Relaxed surfaces of ZrNiAl (P-62m)

Miller indices refer to the conventional cell with roughly a = 6.9 Å, c = 3.5 Å. A slab's termination, or an adsorbate's site, needn't be the most stable one. Unless it was free, the lattice is the bulk crystal's, which may come from another functional.

A (11-21) slab (9 Al, 9 Ni and 9 Zr atoms), relaxed in RPBE with the first 14 atoms held:
27
Lattice="7.8049 0 0 -1.5255 7.6543 0 0 0 21.1878" pbc="T T F"
Al 1.499 1.827 6.297
Ni 3.024 3.686 6.369
Al 5.42 4.18 6.776
Al 3.04 6.132 6.776
Zr 5.919 7.215 6.839
Zr 4.333 1.4 7.289
Zr 0.526 4.523 7.289
Ni 6.993 2.152 7.47
Ni 0.743 7.278 7.47
Al 3.125 3.809 8.725
Ni 4.695 5.723 8.725
Zr 1.269 1.546 9.181
Al 6.235 0.465 9.344
Al -0.763 6.206 9.344
Zr 6 3.403 9.734
Zr 2.165 6.549 9.734
Ni 3.951 1.615 9.983
Ni 0.812 4.191 9.983
Ni 0.048 0.058 11.223
Al 4.773 5.818 11.355
Zr 2.939 3.583 11.528
Al 2.347 0.627 11.904
Al 0.156 2.424 11.904
Zr 5.319 0.852 12.067
Zr -0.204 5.383 12.067
Ni 5.652 3.533 12.227
Ni 2.36 6.234 12.227

A (11-21) slab (9 Al, 9 Ni and 9 Zr atoms), relaxed in RPBE with the first 15 atoms held:
27
Lattice="7.8049 0 0 -1.5255 7.6543 0 0 0 21.1878" pbc="T T F"
Ni 5.631 3.512 6.457
Ni 2.343 6.208 6.457
Zr 5.287 0.835 6.632
Zr -0.214 5.348 6.632
Al 2.324 0.594 6.793
Al 0.128 2.395 6.793
Zr 2.917 3.555 7.155
Al 4.754 5.795 7.328
Ni 0.025 0.031 7.463
Ni 3.902 1.586 8.725
Ni 0.792 4.137 8.725
Zr 5.963 3.388 8.953
Zr 2.158 6.511 8.953
Al 6.235 0.465 9.344
Al -0.763 6.206 9.344
Zr 1.238 1.509 9.462
Ni 4.674 5.698 9.92
Al 3.106 3.786 10.027
Ni 6.99 2.146 11.209
Ni 0.739 7.275 11.209
Zr 4.333 1.389 11.403
Zr 0.515 4.521 11.403
Zr 5.909 7.202 11.834
Al 5.406 4.179 11.903
Al 3.041 6.118 11.903
Al 1.494 1.821 12.36
Ni 3.02 3.681 12.379

A (11-21) slab with CO added as an adsorbate (9 Al, 1 C, 9 Ni, 1 O and 9 Zr atoms), relaxed in RPBE with the first 14 atoms held:
29
Lattice="7.8049 0 0 -1.5255 7.6543 0 0 0 21.1878" pbc="T T F"
Al 1.499 1.827 6.297
Ni 3.024 3.686 6.369
Al 5.42 4.18 6.776
Al 3.04 6.132 6.776
Zr 5.919 7.215 6.839
Zr 4.333 1.4 7.289
Zr 0.526 4.523 7.289
Ni 6.993 2.152 7.47
Ni 0.743 7.278 7.47
Al 3.125 3.809 8.725
Ni 4.695 5.723 8.725
Zr 1.269 1.546 9.181
Al 6.235 0.465 9.344
Al -0.763 6.206 9.344
Zr 5.956 3.413 9.737
Ni 0.751 4.122 9.824
Zr 2.152 6.51 9.76
Ni 3.947 1.593 9.937
Ni 0.051 0.067 11.239
Al 4.756 5.827 11.33
Zr 2.83 3.653 11.642
Al 2.374 0.591 11.836
Al 0.128 2.451 11.834
Zr 5.327 0.885 12.048
Ni 5.618 3.543 12.198
Zr -0.223 5.387 12.229
Ni 2.4 6.255 12.275
C 1.71 4.514 13.26
O 0.868 4.987 14.099

A (11-21) slab with CO added as an adsorbate (9 Al, 1 C, 9 Ni, 1 O and 9 Zr atoms), relaxed in RPBE with the first 14 atoms held:
29
Lattice="7.8049 0 0 -1.5255 7.6543 0 0 0 21.1878" pbc="T T F"
Al 1.499 1.827 6.297
Ni 3.024 3.686 6.369
Al 5.42 4.18 6.776
Al 3.04 6.132 6.776
Zr 5.919 7.215 6.839
Zr 4.333 1.4 7.289
Zr 0.526 4.523 7.289
Ni 6.993 2.152 7.47
Ni 0.743 7.278 7.47
Al 3.125 3.809 8.725
Ni 4.695 5.723 8.725
Zr 1.269 1.546 9.181
Al 6.235 0.465 9.344
Al -0.763 6.206 9.344
Zr 5.999 3.403 9.698
Zr 2.168 6.566 9.666
Ni 3.964 1.627 10.014
Ni 0.839 4.241 10.077
Ni -1.516 7.643 11.235
Al 4.699 5.761 11.309
Zr 2.904 3.506 11.567
Al 2.333 0.534 11.836
Al 0.09 2.359 11.862
Zr 5.277 0.753 12.077
Zr -0.297 5.345 12.123
Ni 5.6 3.452 12.165
Ni 2.26 6.065 12.346
C 2.221 5.436 13.998
O 2.241 5.12 15.125
